Relaxed structures from a DFT study of B on Ge's site next to interstitial F in Ge (Fd-3m); at the measured lattice

They can include metastable forms, forms that only their symmetry keeps from distorting, and reference structures, such as a clean host or a free molecule. Many lattices were held, and may come from another functional. Learned potentials proposed many of the starting structures, and made any amorphous part.

A supercell with the defect (1 F and 440 Ge atoms, charge -1), relaxed in r2SCAN:
441
Lattice="-14.1427 8.4867 16.9735 -8.4855 -16.9732 -14.1446 5.6571 -5.6578 22.6313" pbc="T T T"
Ge -7.777 -13.437 -10.609
Ge -12.022 -14.853 -9.193
Ge -7.778 -16.267 -7.78
Ge -10.608 -13.439 -7.779
Ge -6.363 -17.68 -6.364
Ge -9.192 -14.853 -6.364
Ge -12.022 -12.022 -6.365
Ge -6.363 -12.023 -6.364
Ge -13.437 -13.437 -4.951
Ge -10.608 -10.608 -4.951
Ge -7.779 -13.437 -4.95
Ge -4.95 -10.607 -4.95
Ge -12.023 -14.851 -3.536
Ge -6.365 -14.851 -3.535
Ge -14.85 -12.022 -3.536
Ge -9.194 -12.022 -3.535
Ge -12.021 -9.194 -3.536
Ge -6.365 -9.193 -3.535
Ge -3.537 -6.364 -3.536
Ge -7.781 -16.266 -2.121
Ge -10.609 -13.438 -2.123
Ge -4.952 -13.437 -2.121
Ge -13.436 -10.608 -2.122
Ge -7.779 -10.61 -2.122
Ge -10.607 -7.78 -2.121
Ge -4.95 -7.779 -2.123
Ge -2.122 -4.952 -2.122
Ge -6.363 -17.682 -0.708
Ge -9.193 -14.85 -0.708
Ge -12.022 -12.021 -0.707
Ge -6.363 -12.023 -0.705
Ge -14.85 -9.194 -0.707
Ge -9.192 -9.193 -0.705
Ge -3.535 -9.192 -0.708
Ge -6.365 -6.363 -0.708
Ge -3.535 -3.535 -0.706
Ge -10.605 -16.267 0.707
Ge -4.95 -16.272 0.706
Ge -13.437 -13.438 0.704
Ge -7.784 -13.437 0.706
Ge -16.265 -10.609 0.707
Ge -10.609 -10.61 0.705
Ge -4.95 -10.602 0.705
Ge -13.437 -7.78 0.708
Ge -7.777 -7.778 0.704
Ge -2.12 -7.781 0.708
Ge -10.609 -4.951 0.707
Ge -4.95 -4.951 0.705
Ge -2.122 -2.122 0.706
Ge -9.188 -17.678 2.126
Ge -12.023 -14.85 2.119
Ge -6.362 -14.851 2.111
Ge -14.849 -12.021 2.122
Ge -9.192 -12.014 2.122
Ge -3.538 -12.025 2.111
Ge -17.676 -9.194 2.122
Ge -12.02 -9.193 2.122
Ge -6.373 -9.194 2.122
Ge -14.847 -6.365 2.121
Ge -9.193 -6.365 2.122
Ge -3.536 -6.364 2.12
Ge -6.364 -3.535 2.122
Ge -0.707 -3.536 2.122
Ge -3.535 -0.706 2.123
Ge -4.948 -19.098 3.529
Ge -7.775 -16.262 3.54
Ge -10.61 -13.436 3.529
Ge -4.951 -13.438 3.516
Ge -19.091 -10.608 3.536
Ge -13.434 -10.609 3.536
Ge -7.77 -10.616 3.542
Ge -2.129 -10.613 3.54
Ge -21.921 -7.78 3.535
Ge -16.263 -7.78 3.536
Ge -10.608 -7.778 3.537
Ge -4.951 -7.778 3.531
Ge -7.777 -4.952 3.536
Ge -2.122 -4.951 3.535
Ge -13.436 -4.95 3.536
Ge -10.606 -2.122 3.536
Ge -4.949 -2.122 3.535
Ge -2.12 0.706 3.537
Ge -9.19 -9.195 4.941
Ge -17.679 -6.364 4.95
Ge -12.022 -6.364 4.949
Ge -14.85 -3.535 4.95
Ge -9.192 -3.537 4.95
Ge -3.535 -20.509 4.951
Ge -6.363 -17.696 4.951
Ge -9.208 -14.852 4.951
Ge -3.553 -14.836 4.971
Ge -17.677 -12.024 4.95
Ge -12.019 -12.022 4.951
Ge -6.352 -12.039 4.966
Ge -20.507 -9.194 4.95
Ge -14.849 -9.194 4.95
Ge -3.538 -9.183 4.953
Ge -6.364 -6.367 4.951
Ge -0.706 -6.363 4.952
Ge -3.535 -3.537 4.951
Ge -6.364 -0.708 4.95
Ge -0.707 -0.708 4.952
Ge -10.61 -16.273 6.366
Ge -4.949 -16.295 6.365
Ge -13.434 -13.438 6.365
Ge -7.808 -13.436 6.363
F -4.959 -13.446 6.374
Ge -2.098 -13.437 6.367
Ge -16.265 -10.608 6.365
Ge -10.609 -10.602 6.364
Ge -4.952 -10.589 6.365
Ge -19.093 -7.779 6.365
Ge -13.438 -7.777 6.365
Ge -7.784 -7.78 6.365
Ge -2.118 -7.778 6.364
Ge -16.265 -4.95 6.365
Ge -4.95 -4.953 6.365
Ge -10.609 -4.949 6.365
Ge 0.708 -4.949 6.364
Ge -13.436 -2.121 6.365
Ge -7.78 -2.122 6.364
Ge -2.121 -2.123 6.365
Ge -4.951 0.707 6.365
Ge -9.189 -17.676 7.789
Ge -3.536 -17.697 7.78
Ge -12.019 -14.852 7.781
Ge -6.339 -14.825 7.756
Ge -14.848 -12.023 7.78
Ge -9.206 -12.023 7.78
Ge -3.55 -12.038 7.768
Ge -17.678 -9.193 7.78
Ge -12.022 -9.192 7.779
Ge -6.361 -9.183 7.779
Ge -0.71 -9.194 7.787
Ge -20.506 -6.365 7.78
Ge -14.85 -6.363 7.78
Ge -9.193 -6.364 7.779
Ge -3.534 -6.367 7.781
Ge -17.678 -3.536 7.779
Ge -12.022 -3.534 7.78
Ge -6.363 -3.537 7.78
Ge -0.706 -3.537 7.78
Ge -14.849 -0.707 7.78
Ge -9.193 -0.706 7.78
Ge -3.535 -0.708 7.781
Ge -6.365 2.123 7.78
Ge -4.952 -19.097 9.201
Ge -2.128 -16.263 9.19
Ge -7.764 -16.25 9.176
Ge -10.608 -13.438 9.201
Ge -4.947 -13.435 9.223
Ge -19.093 -10.608 9.193
Ge -13.436 -10.607 9.195
Ge -7.774 -10.613 9.189
Ge -2.129 -10.616 9.186
Ge -16.265 -7.778 9.194
Ge -10.607 -7.78 9.195
Ge -4.949 -7.779 9.2
Ge 0.707 -7.779 9.191
Ge -19.092 -4.951 9.194
Ge -7.779 -4.95 9.195
Ge -2.122 -4.951 9.194
Ge -13.436 -4.95 9.194
Ge -16.264 -2.123 9.194
Ge -10.608 -2.121 9.194
Ge -4.951 -2.121 9.195
Ge 0.707 -2.122 9.194
Ge -13.435 0.706 9.194
Ge -7.779 0.708 9.194
Ge -2.122 0.707 9.195
Ge -3.536 -20.511 10.611
Ge -6.374 -17.676 10.604
Ge -9.188 -14.861 10.606
Ge -3.535 -14.852 10.624
Ge -17.679 -12.022 10.609
Ge -12.024 -12.025 10.611
Ge -6.363 -12.022 10.624
Ge -0.706 -12.013 10.607
Ge -14.851 -9.193 10.609
Ge -9.19 -9.199 10.605
Ge -3.526 -9.195 10.609
Ge -17.678 -6.365 10.609
Ge -12.021 -6.365 10.609
Ge -6.364 -6.364 10.611
Ge -0.706 -6.365 10.61
Ge -14.849 -3.536 10.609
Ge -9.193 -3.536 10.609
Ge -3.536 -3.536 10.609
Ge 2.123 -3.536 10.61
Ge -17.676 -0.707 10.61
Ge -12.021 -0.707 10.609
Ge -6.365 -0.707 10.609
Ge -0.708 -0.707 10.609
Ge -14.848 2.122 10.61
Ge -9.192 2.122 10.609
Ge -7.774 -19.095 12.022
Ge -10.608 -16.264 12.022
Ge -4.951 -16.274 12.024
Ge -13.438 -13.437 12.025
Ge -7.785 -13.438 12.024
Ge -2.114 -13.437 12.023
Ge -16.264 -10.609 12.022
Ge -10.608 -10.608 12.022
Ge -4.95 -10.602 12.024
Ge 0.71 -10.611 12.024
Ge -19.093 -7.779 12.023
Ge -13.436 -7.78 12.022
Ge -7.781 -7.78 12.021
Ge -2.124 -7.778 12.023
Ge -16.264 -4.95 12.024
Ge -10.607 -4.951 12.022
Ge 0.706 -4.951 12.021
Ge -4.952 -4.95 12.024
Ge -13.435 -2.122 12.023
Ge -7.779 -2.123 12.022
Ge -2.123 -2.122 12.023
Ge -16.264 0.708 12.024
Ge -10.607 0.707 12.023
Ge -4.95 0.706 12.022
Ge -13.436 3.537 12.024
Ge -7.779 3.536 12.023
Ge -9.192 -17.68 13.435
Ge -3.537 -17.684 13.439
Ge -12.021 -14.852 13.439
Ge -6.364 -14.852 13.435
Ge -0.704 -14.851 13.439
Ge -14.848 -12.023 13.438
Ge -9.194 -12.023 13.439
Ge -3.535 -12.023 13.436
Ge -17.677 -9.194 13.439
Ge -12.019 -9.194 13.437
Ge -6.363 -9.191 13.44
Ge -0.707 -9.194 13.436
Ge -14.849 -6.365 13.439
Ge -9.19 -6.366 13.437
Ge -3.535 -6.363 13.439
Ge 2.122 -6.366 13.436
Ge -17.68 -3.536 13.439
Ge -12.02 -3.536 13.438
Ge -6.362 -3.536 13.438
Ge -0.706 -3.535 13.439
Ge -14.851 -0.707 13.438
Ge -9.192 -0.707 13.439
Ge -3.533 -0.707 13.438
Ge -12.022 2.122 13.438
Ge -6.364 2.122 13.438
Ge -9.194 4.951 13.438
Ge -19.093 -10.61 14.85
Ge -10.605 -7.779 14.85
Ge -13.435 -4.951 14.85
Ge -7.779 -16.266 14.851
Ge -2.122 -16.266 14.851
Ge -16.263 -13.438 14.851
Ge -10.608 -13.437 14.852
Ge -4.95 -13.437 14.85
Ge 0.708 -13.437 14.852
Ge -13.435 -10.608 14.851
Ge -7.778 -10.609 14.851
Ge -2.122 -10.608 14.851
Ge -16.265 -7.779 14.851
Ge -4.95 -7.778 14.852
Ge 0.706 -7.78 14.851
Ge -7.777 -4.95 14.851
Ge -2.121 -4.95 14.852
Ge -16.266 -2.121 14.852
Ge -10.608 -2.122 14.851
Ge -4.949 -2.122 14.851
Ge 0.707 -2.121 14.852
Ge -13.437 0.707 14.852
Ge -7.779 0.707 14.85
Ge -10.609 3.536 14.852
Ge -13.436 6.364 14.851
Ge -14.849 -14.853 16.266
Ge -9.192 -14.852 16.266
Ge -3.536 -14.85 16.266
Ge -17.677 -12.024 16.264
Ge -12.021 -12.024 16.267
Ge -6.363 -12.023 16.266
Ge -0.707 -12.021 16.266
Ge -14.849 -9.194 16.267
Ge -9.192 -9.195 16.266
Ge -3.535 -9.194 16.267
Ge 2.121 -9.192 16.266
Ge -17.678 -6.365 16.268
Ge -12.019 -6.366 16.264
Ge -6.363 -6.365 16.266
Ge -0.706 -6.365 16.267
Ge -14.848 -3.537 16.266
Ge -9.192 -3.536 16.266
Ge -3.534 -3.536 16.267
Ge 2.124 -3.538 16.265
Ge -12.021 -0.707 16.268
Ge -6.364 -0.707 16.266
Ge -14.848 2.121 16.267
Ge -9.192 2.123 16.267
Ge -12.019 4.951 16.267
Ge -10.607 -16.267 17.68
Ge -13.438 -13.437 17.681
Ge -7.778 -13.438 17.68
Ge -2.122 -13.437 17.68
Ge -16.267 -10.61 17.679
Ge -10.609 -10.607 17.68
Ge -4.95 -10.609 17.68
Ge 0.706 -10.607 17.68
Ge -13.435 -7.777 17.679
Ge -7.78 -7.779 17.68
Ge -2.121 -7.78 17.68
Ge 3.535 -7.779 17.68
Ge -16.259 -4.951 17.68
Ge -10.607 -4.95 17.679
Ge 0.707 -4.951 17.68
Ge -4.951 -4.95 17.68
Ge -13.436 -2.122 17.681
Ge -7.779 -2.122 17.68
Ge -2.122 -2.121 17.68
Ge -10.606 0.707 17.68
Ge -4.95 0.707 17.68
Ge -13.434 3.536 17.68
Ge -7.777 3.536 17.68
Ge -12.02 -14.852 19.096
Ge -14.85 -12.021 19.096
Ge -9.192 -12.023 19.096
Ge -3.535 -12.023 19.096
Ge -17.668 -9.192 19.096
Ge -12.022 -9.193 19.095
Ge -6.363 -9.194 19.096
Ge -0.707 -9.193 19.095
Ge -14.851 -6.374 19.097
Ge -9.193 -6.364 19.096
Ge -3.535 -6.366 19.096
Ge 2.122 -6.364 19.096
Ge -12.019 -3.538 19.094
Ge -6.365 -3.536 19.096
Ge -0.709 -3.539 19.097
Ge -14.854 -0.713 19.1
Ge -9.192 -0.708 19.096
Ge -3.538 -0.709 19.097
Ge -12.021 2.12 19.095
Ge -6.363 2.121 19.096
Ge -16.265 -13.436 20.509
Ge -10.607 -13.437 20.511
Ge -13.436 -10.609 20.512
Ge -7.779 -10.608 20.51
Ge -2.122 -10.607 20.509
Ge -16.274 -7.769 20.52
Ge -10.609 -7.779 20.509
Ge -4.951 -7.779 20.51
Ge 0.707 -7.779 20.509
Ge -13.434 -4.952 20.503
Ge -7.78 -4.95 20.509
Ge -2.124 -4.951 20.51
Ge 3.535 -4.95 20.51
Ge -10.607 -2.122 20.509
Ge -4.952 -2.123 20.509
Ge 0.7 -2.123 20.511
Ge -13.438 0.706 20.509
Ge -7.778 0.706 20.509
Ge -10.608 3.536 20.509
Ge -13.436 6.365 20.509
Ge -14.851 -14.851 21.924
Ge -12.021 -12.024 21.924
Ge -6.366 -12.023 21.925
Ge -14.851 -9.192 21.915
Ge -9.194 -9.194 21.924
Ge -3.537 -9.193 21.925
Ge -12.022 -6.365 21.924
Ge -6.366 -6.365 21.925
Ge -0.709 -6.364 21.925
Ge 4.95 -6.364 21.925
Ge -14.837 -3.537 21.925
Ge -9.193 -3.536 21.925
Ge -3.538 -3.536 21.926
Ge 2.12 -3.534 21.925
Ge -12.018 -0.705 21.926
Ge -6.363 -0.707 21.925
Ge -9.191 2.122 21.925
Ge -12.021 4.952 21.925
Ge -13.434 -13.439 23.338
Ge -16.257 -10.611 23.337
Ge -10.607 -10.611 23.338
Ge -13.434 -7.785 23.338
Ge -7.779 -7.781 23.338
Ge -2.123 -7.779 23.338
Ge -10.608 -4.95 23.339
Ge -4.951 -4.952 23.338
Ge 0.706 -4.95 23.338
Ge -13.435 -2.115 23.339
Ge -7.779 -2.121 23.338
Ge -2.122 -2.122 23.335
Ge -10.607 0.71 23.339
Ge -4.95 0.707 23.338
Ge -7.779 3.537 23.339
Ge -14.846 -12.024 24.753
Ge -12.019 -9.195 24.753
Ge -6.363 -9.194 24.753
Ge -14.838 -6.365 24.753
Ge -9.192 -6.364 24.754
Ge -3.534 -6.365 24.753
Ge -12.024 -3.536 24.754
Ge -6.364 -3.536 24.754
Ge -0.705 -3.534 24.753
Ge -9.194 -0.707 24.754
Ge -3.534 -0.707 24.754
Ge -12.021 2.124 24.755
Ge -6.365 2.121 24.754
Ge -13.437 -10.608 26.166
Ge -10.608 -7.78 26.166
Ge -13.436 -4.95 26.174
Ge -7.78 -4.951 26.166
Ge -2.119 -4.95 26.166
Ge -10.61 -2.122 26.167
Ge -4.951 -2.122 26.166
Ge -7.781 0.707 26.167
Ge -10.607 3.536 26.166
Ge -14.853 -9.189 27.578
Ge -12.02 -6.363 27.584
Ge -6.364 -6.365 27.581
Ge -9.193 -3.535 27.583
Ge -3.535 -3.536 27.581
Ge -12.02 -0.707 27.582
Ge -6.364 -0.706 27.583
Ge -9.191 2.121 27.582
Ge -13.435 -7.781 28.995
Ge -10.605 -4.951 28.997
Ge -4.95 -4.95 28.996
Ge -7.778 -2.122 28.996
Ge -2.121 -2.121 28.995
Ge -10.606 0.707 28.995
Ge -4.95 0.707 28.996
Ge -12.019 -3.536 30.412
Ge -6.363 -3.536 30.411
Ge -9.192 -0.708 30.41
Ge -3.535 -0.708 30.411
Ge -10.607 -2.121 31.825
Ge -4.95 -2.123 31.825
Ge -7.78 0.708 31.825
Ge -10.608 3.535 31.823
Ge -6.363 -0.707 33.24
Ge -9.193 2.123 33.24
Ge -4.951 0.708 34.655
Ge -9.194 -0.707 36.069
